Relaxed structures from a DFT study of a Si dangling bond (backed by two Si and one Ge) near the interface of HfO2/SiO2 on Si0.75Ge0.25(001) strained to Si

They can include metastable forms and reference structures, such as a clean host or a free molecule. Learned potentials proposed many of the starting structures, and made any amorphous part.

A reaction's end (FGe22H4Hf33O130Si100, net moment 1 μB), relaxed in HSE06:
290
Lattice="10.8885 0 0 0 10.8885 0 1.0626 -0.3853 38.1647" pbc="T T T"
O 2.845 2.765 0.105
Si 4.049 3.86 0.231
O 8.318 8.139 0.152
Si 9.481 9.272 0.207
Si 1.601 1.746 0.342
Si 2.006 7.072 0.299
Si 4.074 9.399 0.285
Si 7.209 6.987 0.411
Si 7.502 1.804 0.504
Si 9.139 3.569 0.501
Si 0.252 8.148 1.505
Ge 2.836 0.062 1.555
Si 8.524 0.055 1.64
Si 5.681 2.783 1.62
Si 3.078 5.516 1.637
Ge 5.592 8.19 1.635
Ge 8.309 5.395 1.742
Ge 0.07 2.76 1.771
Si 4.303 1.384 2.944
Ge 1.564 4.223 2.993
Si 9.819 6.798 2.961
Si 1.525 9.529 2.976
Ge 7.026 9.623 2.97
Si 6.92 4.099 3.141
Si 4.342 6.811 3.112
Si 9.773 1.297 3.179
Ge 8.413 8.17 4.342
Si 5.623 0.053 4.372
Ge 2.94 2.75 4.353
Si 8.355 2.723 4.423
Si 0.211 5.519 4.432
Si 2.921 8.209 4.366
Si 0.269 -0.035 4.471
Si 5.66 5.485 4.516
Si 6.985 1.38 5.746
Si 1.576 6.866 5.748
Si 1.599 1.381 5.798
Si 4.266 4.119 5.779
Si 9.745 4.107 5.771
Si 7.053 6.844 5.819
Si 9.751 9.531 5.768
Si 4.296 9.56 5.761
Ge 8.367 0.018 7.126
Si 0.222 2.748 7.148
Ge 5.624 2.733 7.133
Si 2.981 0.059 7.153
Ge 2.917 5.499 7.154
Si 8.425 5.487 7.159
Si 5.67 8.21 7.155
Ge 11.081 8.162 7.161
Si 9.75 1.387 8.51
Si 1.554 4.12 8.537
Ge 7.012 4.137 8.526
Si 4.332 6.837 8.533
Ge 1.586 9.583 8.527
Si 4.306 1.386 8.574
Si 9.737 6.812 8.587
Si 7.02 9.551 8.55
Si 5.706 0.048 9.918
Si 11.051 0.019 9.887
Ge 8.374 2.719 9.932
Si 2.965 2.813 9.882
Si 5.648 5.488 9.928
Si 11.111 5.466 9.935
Ge 2.982 8.197 9.943
Si 8.373 8.198 9.925
Si 1.565 1.416 11.101
Si 4.327 4.133 11.337
Si 9.714 4.138 11.267
Si 1.581 6.824 11.308
Si 6.999 6.848 11.272
Si 4.391 9.588 11.276
Si 9.714 9.558 11.323
Si 7.015 1.363 11.378
Ge 2.969 0.132 12.486
Ge 11.077 2.682 12.512
Si 5.679 2.755 12.742
Ge 8.345 5.494 12.679
Si 3.003 5.558 12.681
Ge 5.695 8.217 12.738
Si 11.113 8.2 12.653
Si 8.362 -0.004 12.762
Si 1.66 9.613 13.847
Ge 1.592 4.088 13.85
Si 9.795 1.333 14.024
Si 4.313 1.35 14.055
Si 6.996 4.121 14.15
Si 9.77 6.866 14.05
Si 4.257 6.93 14.172
Ge 7.083 9.544 14.326
Si 2.66 2.521 15.208
Si 10.941 5.221 15.194
Si 0.565 0.197 15.265
Si 8.737 2.975 15.276
Si 3.269 8.784 15.32
Si 5.067 10.406 15.309
Si 5.865 5.79 15.439
Si 8.293 7.849 15.604
O 1.585 1.396 15.7
O 9.832 4.115 15.742
O 7.102 6.772 15.851
H 0.811 5.816 16.313
O 8.24 2.189 16.627
O 3.063 3.326 16.556
O 11.205 10.279 16.675
O 2.491 8.694 16.788
O 5.145 5.48 16.867
O 8.932 8.098 17.102
Si 1.304 9.411 17.648
O 6.488 3.561 17.895
Si 7.895 2.791 18.085
Si 2.622 3.406 18.107
Si 5.349 4.665 18.237
O 10.111 5.96 18.153
O 1.103 4.004 18.252
Si 9.832 7.54 18.343
O 11.251 8.306 18.358
O 9.239 3.553 18.584
O 2.739 1.934 18.737
O 3.864 4.242 18.752
Si 10.537 4.533 18.804
O 1.974 10.321 18.8
O 7.495 1.625 19.122
H 6.546 10.1 19.129
O 6.03 5.463 19.459
F 5.176 8.359 19.524
Si 2.118 0.788 19.672
O 9.047 7.787 19.76
O 0.637 1.345 20.065
O 6.78 10.229 20.054
Si 7.649 0.727 20.427
O 10.692 4.731 20.384
O 9.207 0.365 20.578
O 2.968 0.561 21.015
Si 6.338 5.107 21
Si 10.481 1.09 21.236
O 7.781 4.481 21.328
Hf 5.79 8.642 21.308
Si 9.113 7.994 21.37
O 5.207 4.088 21.588
O 6.242 6.573 21.71
O 7.092 1.232 21.812
O 3.188 5.717 21.866
O 10.224 8.969 21.87
Hf 9.699 4.484 22.012
O 7.699 8.519 22.045
O 10.072 2.436 22.101
O 9.239 6.573 22.203
O 4.088 8.174 22.228
O 2.782 3.107 22.34
O 1.483 7.672 22.334
Si 3.829 4.315 22.368
O 11.096 0.284 22.49
Si 2.92 7.116 22.61
O 5.32 10.254 22.673
Hf 3.106 0.983 22.95
O 11.26 4.823 23.331
Hf 11.529 9.215 23.323
Hf 7.509 6.607 23.48
O 2.534 9.928 23.468
Hf 6.513 0.786 23.673
O 4.853 1.912 23.725
O 1.57 1.791 23.938
O 3.808 4.537 24.025
O 6.439 4.968 24.002
Hf 10.414 1.52 24.135
O 8.826 4.841 24.104
O 8.38 1.938 24.168
O 3.261 7.119 24.266
O 5.828 7.544 24.258
Hf 4.422 9.143 24.254
Hf 1.802 3.799 24.363
Hf 10.38 6.008 24.918
O 8.669 7.407 24.942
O 11.414 7.797 24.85
O 10.595 10.573 24.89
O 6.197 10.095 25.018
O 3.692 0.305 25.221
Hf 7.472 3.559 25.169
Hf 4.999 5.861 25.177
O 10.959 3.044 25.432
O 6.53 1.618 25.668
O 1.321 5.446 25.663
Hf 4.495 2.158 25.863
O 2.677 2.984 26.082
O 5.558 3.957 26.102
Hf 2.121 7.279 26.189
O 3.666 8.745 26.17
O 6.657 6.226 26.513
O 3.72 5.981 26.697
O 8.57 9.732 26.68
O 9.722 5.961 26.782
Hf 8.253 7.544 26.947
Hf 6.786 10.61 26.893
O 1.42 0.738 27.009
O 1.244 9.087 27.042
Hf 10.491 10.388 26.955
O 7.95 3.707 27.068
Hf 2.986 10.434 27.06
O 9.898 1.417 27.2
Hf 0.909 2.678 27.339
O 4.655 0.866 27.506
O 6.461 8.795 27.718
Hf 6.479 4.877 28.07
O 9.939 7.899 28.183
O 7.224 1.097 28.329
O 1.922 6.877 28.254
O 10.346 3.877 28.368
Hf 8.838 2.455 28.535
O 2.202 3.76 28.503
O 4.875 3.647 28.645
Hf 3.352 5.438 28.675
O 7.985 6.138 28.727
Hf 9.916 5.823 28.917
O 5.191 6.364 29.025
O 2.742 9.69 29.029
O 10.586 10.296 29.032
Hf 11.687 8.476 29.139
Hf 5.563 1.838 29.362
O 0.896 1.832 29.521
O 7.269 3.421 29.57
Hf 5.742 8.305 29.554
O 5.373 10.457 29.816
O 3.7 1.475 30.064
O 11.028 6.905 30.278
O 9.237 1.831 30.427
Hf 2.329 2.936 30.376
O 7.357 8.204 30.535
O 2.87 5.068 30.559
Hf 10.863 0.452 30.744
Hf 3.573 10.333 30.681
O 9.516 4.61 30.922
O 0.88 9.325 31.044
O 4.383 8.451 31.055
O 5.829 2.457 31.406
Hf 7.901 3.203 31.559
O 1.92 0.814 31.767
O 1.037 3.648 31.835
Si 10.558 4.459 32.136
Si 7.693 8.382 32.102
O 3.484 3.348 32.238
O 7.052 4.887 32.249
Hf 11.14 7.829 32.302
O 9.858 0.065 32.442
O 2.376 7.176 32.425
O 9.15 7.817 32.361
O 7.445 9.921 32.499
Hf 2.493 5.15 32.631
Si 4.809 2.56 32.678
O 7.794 1.675 32.801
O 11.219 5.776 32.78
O 6.486 7.557 32.909
O 3.188 9.806 32.861
O 4.232 1.082 33.047
Si 8.393 0.217 33.096
O 4.715 5.92 33.114
Hf 4.037 7.92 33.119
Si 2.722 0.44 33.154
O 9.753 3.552 33.246
Si 6.363 5.91 33.254
O 5.416 3.274 34.011
O 11.175 8.684 34.093
O 1.906 0.756 34.473
O 2.423 5.177 34.592
O 8.252 0.04 34.72
O 7.179 5.821 34.664
Si 9.97 3.403 34.902
O 3.405 7.588 34.978
O 11.496 2.854 35.243
O 8.783 2.472 35.438
O 9.617 4.88 35.442
O 9.255 7.437 35.411
O 3.475 2.505 35.498
Si 5.1 2.76 35.54
Si 10.749 8.112 35.529
Si 1.944 1.928 35.601
Si 8.477 6.035 35.626
Si 2.432 6.43 35.606
Si 7.795 1.212 35.729
O 6.184 1.537 35.677
O 11.817 6.96 35.895
O 5.436 3.758 36.788
O 10.806 9.19 36.775
O 1.863 1.237 37.062
O 2.845 5.867 37.077
O 7.863 5.977 37.126
O 8.108 0.758 37.237
H 5.787 9.587 37.245
H 10.694 3.619 37.348
O 4.018 7.922 37.98

A reaction's end (FGe22H4Hf33O130Si100, net moment 1 μB), relaxed in HSE06:
290
Lattice="10.8885 0 0 0 10.8885 0 1.0626 -0.3853 38.1647" pbc="T T T"
O 2.858 2.75 0.104
Si 4.058 3.849 0.233
O 8.329 8.125 0.154
Si 9.49 9.261 0.21
Si 1.61 1.735 0.341
Si 2.013 7.059 0.296
Si 4.083 9.385 0.286
Si 7.218 6.976 0.413
Si 7.51 1.794 0.502
Si 9.147 3.558 0.502
Si 0.261 8.133 1.506
Ge 2.844 0.048 1.555
Si 8.531 0.043 1.637
Si 5.689 2.769 1.621
Si 3.084 5.502 1.636
Ge 5.6 8.176 1.639
Ge 8.316 5.381 1.744
Ge 0.078 2.746 1.772
Si 4.314 1.366 2.945
Ge 1.573 4.208 2.993
Si 9.829 6.782 2.962
Si 1.534 9.512 2.978
Ge 7.038 9.609 2.969
Si 6.928 4.083 3.143
Si 4.349 6.795 3.113
Si 9.78 1.281 3.178
Ge 8.421 8.153 4.343
Si 5.637 0.035 4.372
Ge 2.948 2.732 4.352
Si 8.363 2.705 4.425
Si 0.22 5.501 4.433
Si 2.929 8.19 4.37
Si 5.665 5.466 4.517
Si 0.276 10.836 4.471
Si 1.608 1.362 5.796
Si 6.996 1.361 5.752
Si 4.273 4.098 5.782
Si 9.755 4.088 5.771
Si 1.584 6.844 5.753
Si 7.061 6.825 5.817
Si 4.312 9.538 5.757
Si 9.759 9.512 5.77
Si 3.001 0.04 7.143
Ge 8.379 -0.002 7.133
Ge 5.63 2.713 7.138
Si 0.232 2.728 7.15
Ge 2.923 5.472 7.161
Si 8.432 5.467 7.156
Ge 0.198 8.142 7.165
Si 5.677 8.185 7.159
Si 9.768 1.365 8.517
Si 1.562 4.093 8.549
Ge 7.023 4.118 8.526
Si 4.341 6.806 8.54
Ge 1.613 9.561 8.509
Si 4.311 1.366 8.579
Si 9.739 6.788 8.589
Si 7.026 9.529 8.551
Si 5.707 0.023 9.919
Si 11.101 0.002 9.875
Ge 8.382 2.698 9.93
Si 2.97 2.783 9.903
Si 11.113 5.441 9.939
Si 5.655 5.456 9.941
Ge 2.985 8.168 9.94
Si 8.377 8.176 9.927
Si 1.588 1.384 11.146
Si 9.719 4.11 11.272
Si 1.584 6.796 11.311
Si 6.994 6.833 11.28
Si 9.767 9.53 11.279
Si 4.386 9.562 11.273
Si 7.026 1.337 11.37
Si 4.337 4.094 11.36
Ge 2.988 0.086 12.537
Ge 11.076 2.658 12.539
Si 8.427 -0.026 12.69
Si 3.004 5.534 12.687
Ge 8.338 5.469 12.676
Si 11.113 8.167 12.658
Si 5.689 2.702 12.771
Ge 5.678 8.208 12.751
Ge 1.595 4.071 13.865
Si 1.643 9.572 13.877
Si 9.77 1.312 14.038
Si 4.336 1.29 14.113
Si 6.993 4.104 14.15
Si 9.759 6.83 14.051
Si 4.238 6.916 14.186
Ge 7.18 9.509 14.197
Si 2.644 2.485 15.23
Si 10.927 5.189 15.216
Si 0.528 0.165 15.276
Si 8.706 2.955 15.303
Si 5.846 5.763 15.434
Si 3.191 8.707 15.396
Si 8.272 7.83 15.604
O 1.526 1.389 15.677
O 9.822 4.079 15.761
O 7.053 6.783 15.838
Si 4.703 10.536 15.811
H 0.773 5.806 16.337
H 6.012 10.242 16.442
O 8.159 2.194 16.642
O 3.016 3.288 16.586
O 11.169 10.252 16.688
O 2.364 8.557 16.84
O 5.139 5.407 16.857
F 3.932 0.356 17.047
O 8.871 8.08 17.112
Si 1.222 9.363 17.688
O 6.441 3.52 18.038
Si 7.838 2.709 18.142
Si 2.55 3.4 18.128
O 1.036 4.021 18.223
O 10.002 5.93 18.165
Si 5.299 4.641 18.262
Si 9.736 7.512 18.372
O 11.145 8.292 18.416
O 9.191 3.488 18.621
O 2.595 1.961 18.819
O 3.801 4.24 18.762
Si 10.466 4.505 18.802
O 1.912 10.275 18.829
O 7.458 1.49 19.106
O 5.936 5.55 19.441
Si 2.004 0.757 19.688
O 8.946 7.742 19.796
O 11.378 1.232 20.053
O 6.612 10.077 20.133
Si 7.477 0.549 20.407
O 10.672 4.72 20.376
O 9.059 0.237 20.644
O 2.862 0.562 21.037
Si 6.347 5.176 20.964
Si 10.331 1.01 21.231
O 7.783 4.519 21.256
Si 9.149 7.979 21.391
Hf 5.956 8.789 21.453
O 5.234 4.158 21.591
O 6.337 6.649 21.662
O 6.996 1.225 21.783
O 3.206 5.754 21.834
O 10.319 8.927 21.773
Hf 9.673 4.451 21.991
O 4.117 8.22 22.05
O 9.991 2.402 22.067
O 9.271 6.564 22.232
O 7.806 8.553 22.208
O 2.814 3.142 22.337
O 1.521 7.699 22.315
Si 3.847 4.364 22.357
O 10.988 0.263 22.51
Si 2.979 7.182 22.538
O 5.375 10.249 22.737
Hf 3.094 1.026 22.938
O 11.24 4.798 23.312
Hf 0.659 9.225 23.294
Hf 7.536 6.624 23.489
O 2.555 9.949 23.452
Hf 6.537 0.842 23.679
O 4.85 1.928 23.739
O 1.543 1.81 23.881
O 3.803 4.595 24.011
O 6.432 4.997 23.989
Hf 10.397 1.532 24.122
O 8.817 4.853 24.11
O 8.366 1.97 24.162
O 3.311 7.203 24.21
O 5.841 7.595 24.214
Hf 1.806 3.821 24.336
Hf 4.408 9.184 24.289
O 11.424 7.818 24.825
Hf 10.388 6.022 24.892
O 8.691 7.427 24.945
O 10.608 10.6 24.905
O 6.185 10.145 25.051
O 3.677 0.319 25.233
Hf 7.461 3.596 25.177
Hf 5.005 5.906 25.155
O 10.97 3.057 25.424
O 1.34 5.474 25.617
O 6.537 1.666 25.686
Hf 4.502 2.176 25.869
O 2.678 2.996 26.051
O 5.549 3.996 26.096
Hf 2.121 7.305 26.171
O 3.675 8.761 26.189
O 6.666 6.253 26.493
O 3.719 6.014 26.672
O 8.577 9.753 26.683
O 9.754 5.984 26.769
Hf 6.793 -0.258 26.911
Hf 8.269 7.567 26.945
O 1.428 0.76 27.024
O 1.25 9.107 27.037
Hf 10.496 10.412 26.954
O 7.954 3.738 27.071
Hf 2.989 10.456 27.074
O 9.901 1.442 27.204
Hf 0.909 2.698 27.321
O 4.662 0.883 27.51
O 6.475 8.808 27.721
Hf 6.482 4.903 28.061
O 1.909 6.885 28.229
O 9.945 7.92 28.183
O 7.233 1.125 28.34
O 10.357 3.899 28.362
Hf 8.844 2.483 28.54
O 2.215 3.771 28.481
O 4.881 3.664 28.635
Hf 3.349 5.457 28.654
O 7.996 6.159 28.71
Hf 9.929 5.844 28.907
O 5.189 6.383 29.008
O 2.745 9.699 29.036
O 10.595 10.313 29.035
Hf 11.693 8.495 29.138
Hf 5.57 1.865 29.362
O 0.898 1.854 29.524
O 7.273 3.45 29.571
Hf 5.747 8.319 29.553
O 5.38 10.466 29.809
O 3.707 1.49 30.061
O 11.038 6.921 30.274
O 9.242 1.852 30.428
Hf 2.336 2.955 30.363
O 2.871 5.089 30.539
O 7.36 8.204 30.537
Hf 10.871 0.47 30.744
Hf 3.585 10.347 30.684
O 9.524 4.626 30.919
O 0.884 9.34 31.046
O 4.393 8.464 31.057
O 5.837 2.473 31.405
Hf 7.909 3.22 31.559
O 1.928 0.826 31.765
O 1.048 3.666 31.827
Si 10.567 4.473 32.131
Si 7.698 8.394 32.102
O 3.496 3.37 32.222
O 7.06 4.904 32.249
Hf 11.146 7.844 32.301
O 9.864 0.082 32.44
O 2.384 7.193 32.422
O 9.157 7.833 32.361
O 7.451 9.937 32.486
Hf 2.5 5.167 32.619
Si 4.814 2.579 32.674
O 7.8 1.69 32.8
O 11.226 5.79 32.775
O 6.494 7.574 32.917
O 3.2 9.821 32.861
O 4.235 1.101 33.042
Si 8.397 0.231 33.09
O 4.722 5.935 33.108
Hf 4.044 7.934 33.121
Si 2.728 0.454 33.152
O 9.765 3.562 33.241
Si 6.37 5.924 33.255
O 5.419 3.289 34.011
O 11.181 8.691 34.096
O 1.911 0.764 34.471
O 2.432 5.182 34.58
O 8.255 0.045 34.712
O 7.182 5.829 34.667
Si 9.978 3.409 34.898
O 3.411 7.592 34.978
O 11.504 2.861 35.243
O 8.792 2.475 35.432
O 9.623 4.884 35.439
O 9.261 7.44 35.412
O 3.481 2.511 35.498
Si 5.105 2.767 35.538
Si 10.755 8.113 35.529
Si 1.951 1.933 35.601
Si 8.483 6.038 35.627
Si 2.438 6.43 35.601
Si 7.801 1.217 35.723
O 6.191 1.543 35.668
O 11.822 6.958 35.889
O 5.443 3.757 36.791
O 10.815 9.185 36.779
O 1.87 1.237 37.059
O 2.85 5.861 37.07
O 7.87 5.973 37.127
O 8.113 0.758 37.23
H 5.799 9.574 37.247
H 10.702 3.609 37.349
O 4.029 7.908 37.979

A reaction's end (FGe22H3Hf33O130Si100), relaxed in HSE06:
289
Lattice="10.8885 0 0 0 10.8885 0 1.0626 -0.3853 38.1647" pbc="T T T"
O 2.843 2.758 0.109
Si 4.046 3.854 0.239
O 8.313 8.134 0.157
Si 9.478 9.266 0.216
Si 1.597 1.741 0.344
Si 1.999 7.062 0.301
Si 4.067 9.391 0.294
Si 7.205 6.982 0.416
Si 7.496 1.798 0.507
Si 9.131 3.562 0.509
Si 0.245 8.135 1.512
Si 8.514 0.047 1.645
Ge 2.827 0.054 1.561
Si 5.673 2.771 1.627
Si 3.068 5.506 1.643
Ge 5.584 8.179 1.643
Ge 8.299 5.387 1.749
Ge 0.062 2.749 1.775
Si 4.294 1.373 2.952
Ge 1.553 4.212 3
Si 9.809 6.787 2.969
Si 1.516 9.518 2.982
Ge 7.016 9.614 2.978
Si 6.91 4.089 3.147
Si 4.331 6.801 3.119
Si 9.762 1.287 3.185
Si 5.611 0.041 4.382
Ge 2.927 2.736 4.36
Si 8.343 2.711 4.431
Si 0.198 5.505 4.44
Si 2.909 8.197 4.375
Ge 8.4 8.157 4.351
Si 5.646 5.47 4.523
Si 0.255 10.839 4.478
Si 1.584 1.366 5.806
Si 6.973 1.368 5.757
Si 4.252 4.104 5.788
Si 9.731 4.094 5.781
Si 7.038 6.829 5.827
Si 1.562 6.852 5.757
Si 4.282 9.546 5.77
Si 9.737 9.517 5.777
Ge 8.352 0.002 7.136
Ge 5.607 2.718 7.146
Si 2.963 0.042 7.164
Si 0.205 2.731 7.158
Ge 2.9 5.48 7.162
Si 8.407 5.471 7.17
Ge 11.063 8.145 7.172
Si 5.653 8.194 7.164
Si 9.734 1.37 8.523
Si 1.537 4.102 8.547
Ge 6.995 4.123 8.541
Si 4.313 6.82 8.541
Ge 1.566 9.568 8.539
Si 4.288 1.369 8.585
Si 9.717 6.796 8.6
Si 7.003 9.534 8.559
Si 5.686 0.027 9.928
Si 11.032 0.001 9.905
Ge 8.354 2.698 9.945
Si 2.943 2.792 9.895
Si 11.09 5.444 9.946
Si 5.627 5.474 9.941
Si 8.354 8.183 9.938
Ge 2.957 8.173 9.951
Si 1.546 1.396 11.124
Si 4.304 4.114 11.345
Si 9.695 4.114 11.281
Si 1.555 6.803 11.32
Si 6.976 6.836 11.286
Si 9.69 9.543 11.341
Si 4.368 9.561 11.28
Si 6.995 1.339 11.391
Ge 2.95 0.101 12.498
Ge 11.048 2.655 12.539
Si 5.655 2.734 12.746
Si 2.973 5.531 12.692
Ge 8.323 5.476 12.686
Si 11.084 8.175 12.668
Si 8.334 -0.029 12.787
Ge 5.67 8.197 12.751
Ge 1.56 4.068 13.872
Si 1.635 9.584 13.86
Si 4.283 1.336 14.056
Si 9.762 1.311 14.057
Si 6.977 4.098 14.15
Si 9.736 6.845 14.068
Si 4.23 6.899 14.18
Ge 7.043 9.521 14.348
Si 2.633 2.496 15.222
Si 10.908 5.203 15.216
Si 0.542 0.167 15.284
Si 8.701 2.959 15.309
Si 3.241 8.75 15.334
Si 5.838 5.75 15.443
Si 5.041 10.404 15.359
Si 8.252 7.822 15.625
O 1.564 1.365 15.713
O 9.803 4.096 15.768
O 7.059 6.745 15.871
H 0.776 5.808 16.33
O 8.169 2.191 16.648
O 3.047 3.294 16.57
O 11.19 10.242 16.691
O 2.474 8.653 16.811
F 5.268 -0.035 16.887
O 5.123 5.398 16.863
O 8.897 8.061 17.118
Si 1.276 9.364 17.667
O 6.476 3.541 18.041
Si 7.86 2.711 18.148
Si 2.585 3.377 18.115
O 1.069 3.985 18.231
O 10.043 5.912 18.166
Si 5.316 4.639 18.268
Si 9.791 7.498 18.359
O 11.22 8.252 18.362
O 9.224 3.473 18.625
O 2.659 1.905 18.742
O 3.827 4.208 18.774
Si 10.501 4.486 18.804
O 1.955 10.265 18.824
O 7.472 1.505 19.123
O 5.943 5.558 19.445
Si 2.054 0.752 19.675
O 9.021 7.746 19.79
O 11.439 1.254 20.047
O 6.662 10.074 20.136
Si 7.524 0.547 20.407
O 10.708 4.71 20.378
O 9.115 0.249 20.614
O 2.915 0.574 21.023
Si 6.372 5.182 20.962
Si 10.381 1.022 21.217
O 7.811 4.528 21.248
Si 9.19 7.981 21.388
Hf 5.989 8.794 21.451
O 5.264 4.16 21.595
O 6.364 6.654 21.661
O 7.058 1.211 21.794
O 3.237 5.76 21.832
O 10.348 8.94 21.783
Hf 9.701 4.455 21.988
O 4.147 8.227 22.047
O 10.025 2.405 22.06
O 9.307 6.566 22.23
O 7.841 8.549 22.199
O 2.841 3.148 22.331
O 1.55 7.707 22.313
Si 3.875 4.37 22.355
O 11.038 0.274 22.497
Si 3.009 7.189 22.535
O 5.409 10.253 22.736
Hf 3.125 1.034 22.932
O 11.266 4.801 23.311
Hf 0.693 9.234 23.294
O 2.589 9.959 23.445
Hf 7.565 6.628 23.484
Hf 6.569 0.845 23.682
O 4.879 1.931 23.733
O 1.577 1.818 23.882
O 3.83 4.599 24.01
O 6.459 5.004 23.988
Hf 10.428 1.541 24.111
O 8.844 4.86 24.107
O 8.397 1.979 24.165
O 3.34 7.208 24.207
O 5.871 7.601 24.21
Hf 1.834 3.828 24.337
Hf 4.437 9.19 24.286
O 11.452 7.826 24.823
Hf 10.414 6.03 24.888
O 8.716 7.433 24.942
O 10.633 10.609 24.897
O 6.212 10.151 25.053
O 3.703 0.327 25.232
Hf 7.489 3.603 25.177
Hf 5.032 5.913 25.153
O 10.996 3.06 25.42
O 1.365 5.481 25.616
O 6.564 1.673 25.686
Hf 4.527 2.183 25.866
O 2.704 3.004 26.053
O 5.574 4.003 26.095
Hf 2.147 7.312 26.171
O 3.7 8.769 26.186
O 6.689 6.263 26.492
O 3.744 6.021 26.671
O 8.602 9.76 26.681
O 9.778 5.991 26.766
Hf 6.819 -0.251 26.913
Hf 8.293 7.573 26.942
O 1.451 0.767 27.021
O 1.273 9.115 27.035
Hf 10.521 10.422 26.95
O 7.977 3.747 27.072
Hf 3.013 10.464 27.072
O 9.923 1.45 27.205
Hf 0.93 2.705 27.32
O 4.684 0.894 27.51
O 6.498 8.818 27.723
Hf 6.503 4.912 28.059
O 1.932 6.893 28.228
O 9.968 7.926 28.181
O 7.253 1.133 28.341
O 10.379 3.907 28.362
Hf 8.865 2.491 28.541
O 2.234 3.777 28.481
O 4.901 3.675 28.633
Hf 3.37 5.462 28.653
O 8.018 6.166 28.707
Hf 9.95 5.851 28.905
O 5.209 6.391 29.007
O 2.765 9.708 29.036
O 10.615 10.32 29.03
Hf 0.824 8.502 29.137
Hf 5.588 1.874 29.362
O 0.915 1.86 29.522
O 7.291 3.457 29.571
Hf 5.763 8.328 29.552
O 5.397 10.477 29.81
O 3.724 1.5 30.06
O 11.057 6.929 30.273
O 9.259 1.86 30.429
Hf 2.35 2.962 30.363
O 2.887 5.097 30.537
O 7.374 8.209 30.537
Hf 10.886 0.476 30.743
Hf 3.603 10.358 30.684
O 9.537 4.635 30.918
O 0.897 9.348 31.045
O 4.409 8.475 31.059
O 5.85 2.484 31.406
Hf 7.923 3.229 31.559
O 1.941 0.835 31.763
O 1.06 3.675 31.826
Si 10.579 4.482 32.131
Si 7.711 8.399 32.102
O 3.507 3.378 32.222
O 7.07 4.911 32.248
Hf 11.157 7.854 32.303
O 9.876 0.087 32.439
O 2.395 7.203 32.422
O 9.169 7.837 32.36
O 7.464 9.943 32.486
Hf 2.513 5.177 32.618
Si 4.826 2.588 32.674
O 7.813 1.697 32.797
O 11.238 5.8 32.775
O 6.506 7.58 32.917
O 3.211 9.83 32.862
O 4.246 1.11 33.041
Si 8.409 0.238 33.089
O 4.731 5.943 33.106
Hf 4.054 7.943 33.123
Si 2.739 0.463 33.152
O 9.774 3.572 33.241
Si 6.378 5.931 33.254
O 5.424 3.298 34.014
O 11.184 8.7 34.098
O 1.917 0.773 34.468
O 2.44 5.191 34.579
O 8.264 0.054 34.712
O 7.187 5.834 34.667
Si 9.983 3.417 34.899
O 3.419 7.599 34.98
O 11.508 2.87 35.244
O 8.796 2.483 35.431
O 9.626 4.891 35.441
O 9.263 7.446 35.413
O 3.485 2.515 35.499
Si 5.108 2.773 35.54
Si 10.757 8.12 35.531
Si 1.953 1.94 35.601
Si 8.486 6.045 35.629
Si 2.444 6.438 35.601
Si 7.806 1.224 35.722
O 6.195 1.55 35.666
O 11.828 6.967 35.888
O 5.44 3.759 36.798
O 10.811 9.188 36.785
O 1.866 1.242 37.058
O 2.848 5.866 37.072
O 7.867 5.978 37.126
O 8.112 0.766 37.23
H 5.783 9.58 37.254
H 10.685 3.611 37.353
O 4.011 7.916 37.988
